Relaxed structures: SrTi2Nb2O6

In SrTi2Nb2O6, one O atom in 18 (3-fold site) was replaced by N, S or Cl. All runs used one cell of 33 atoms, in which the atoms and the lattice relaxed.

SrTi2Nb2O6 (Cmmm), relaxed in PBEsol:
{"group": "Cmmm", "cell": {"a": 5.735, "b": 5.749, "c": 8.014}, "sites": [["Nb", "4f", 0.25, 0.25, 0.5], ["O", "2b", 0, 0.5, 0], ["O", "2d", 0, 0, 0.5], ["O", "8m", 0.25, 0.25, 0.2376], ["Sr", "2a", 0, 0, 0], ["Ti", "4l", 0, 0.5, 0.2367]]}

N substituting for O (3-fold site) in SrTi2Nb2O6 (Cmmm), 1 in 18, relaxed in PBEsol:
33
Lattice="-4.0696 -4.0658 0 0 0 -8.0438 4.0496 -8.1117 0" pbc="T T T"
Sr 0.015 -8.088 -8.039
Sr -0.007 -4.059 -8.013
Sr -0.028 -0.03 -8.039
Ti 1.925 -10.146 -6.181
Ti -2.041 -6.092 -6.166
Ti 2.111 -6.084 -6.181
N -0.017 -10.148 -6.136
O 2.018 -8.115 -6.106
O -0.039 -6.1 -6.102
O -2.016 -4.072 -6.125
O 2.002 -4.046 -6.125
O 0.026 -2.019 -6.102
Nb -0.017 -10.148 -4.021
O -0.014 -8.113 -4.008
Nb 2.018 -8.115 -4.002
Nb -0.003 -6.089 -4.028
Nb -2.036 -4.064 -4.022
O -0.007 -4.059 -4.035
Nb 2.022 -4.055 -4.022
Nb -0.011 -2.029 -4.028
O 0.001 -0.006 -4.008
O -0.017 -10.148 -1.872
O -2.045 -8.117 -1.909
O 2.018 -8.115 -1.918
Ti -2.041 -6.092 -1.917
O -0.015 -6.085 -1.93
Ti 2.029 -6.066 -1.912
O -2.038 -4.067 -1.909
Ti -2.043 -2.053 -1.912
O 0.001 -2.034 -1.93
O -2.041 -6.092 -0.003
O 1.951 -6.094 -0.009
O -1.964 -2.025 -0.009

S substituting for O (3-fold site) in SrTi2Nb2O6 (Cmmm), 1 in 18, relaxed in PBEsol:
33
Lattice="-4.1631 -4.0425 0 0 0 -8.127 4.1517 -8.0735 0" pbc="T T T"
S -0.01 -10.097 -6.345
Ti 1.833 -6.076 -6.278
Ti -1.84 -2.001 -6.278
Ti -2.085 -6.06 -6.248
O 2.072 -8.075 -6.084
O -0.114 -6.149 -6.13
O 1.931 -4.051 -6.137
O -1.939 -4.026 -6.137
O 0.107 -1.928 -6.13
O -0.004 -4.039 -4.056
O 0 -12.104 -4.026
O -0.019 -8.09 -4.026
Nb 2.072 -8.075 -4.008
Nb -0.066 -6.065 -4.017
Nb 2.064 -4.097 -4.042
Nb -2.071 -3.981 -4.042
Nb 0.058 -2.012 -4.017
Nb -0.01 -10.097 -3.848
Ti -2.085 -6.06 -1.993
O -0.048 -6.068 -1.954
Ti 2.009 -6.06 -1.951
Ti -2.017 -2.017 -1.951
O 0.041 -2.009 -1.954
O 2.072 -8.075 -1.893
O -2.055 -4.031 -1.925
O 2.048 -4.046 -1.925
O -0.01 -10.097 -1.78
Sr -0.066 -7.979 -0.207
Sr -4.105 -4.141 -0.207
Sr -0.004 -4.039 -0.123
O -2.085 -6.06 -0.003
O 1.731 -6.057 0
O -1.739 -2.02 0

Cl substituting for O (3-fold site) in SrTi2Nb2O6 (Cmmm), 1 in 18, relaxed in PBEsol:
33
Lattice="-4.185 -4.0273 0 0 0 -8.1143 4.1805 -8.05 0" pbc="T T T"
O 1.771 -6.04 -8.099
O -1.774 -2.012 -8.099
Cl -0.004 -10.064 -6.388
Ti 1.765 -6.068 -6.228
Ti -2.094 -6.039 -6.201
Ti -1.768 -1.983 -6.228
O 2.089 -8.051 -6.1
O -0.12 -6.117 -6.137
O 1.981 -4.067 -6.137
O -1.984 -3.985 -6.137
O 0.117 -1.935 -6.137
O 0.007 -12.049 -4.052
O -0.014 -8.08 -4.052
Nb 2.089 -8.051 -3.998
Nb -0.068 -6.053 -3.998
Nb 2.076 -4.096 -4.046
Nb -2.079 -3.956 -4.046
O -0.001 -4.026 -4.041
Nb 0.065 -1.999 -3.998
Nb -0.004 -10.064 -3.793
Ti -2.094 -6.039 -1.994
O 2.089 -8.051 -1.886
O -0.046 -6.052 -1.94
Ti 2.02 -6.043 -1.942
O -2.068 -4.016 -1.924
O 2.065 -4.035 -1.924
Ti -2.023 -2.008 -1.942
O 0.043 -2 -1.94
O -0.004 -10.064 -1.773
Sr -0.087 -7.914 -0.228
Sr -4.101 -4.165 -0.228
Sr -0.001 -4.026 -0.133
O -2.094 -6.039 -0.003
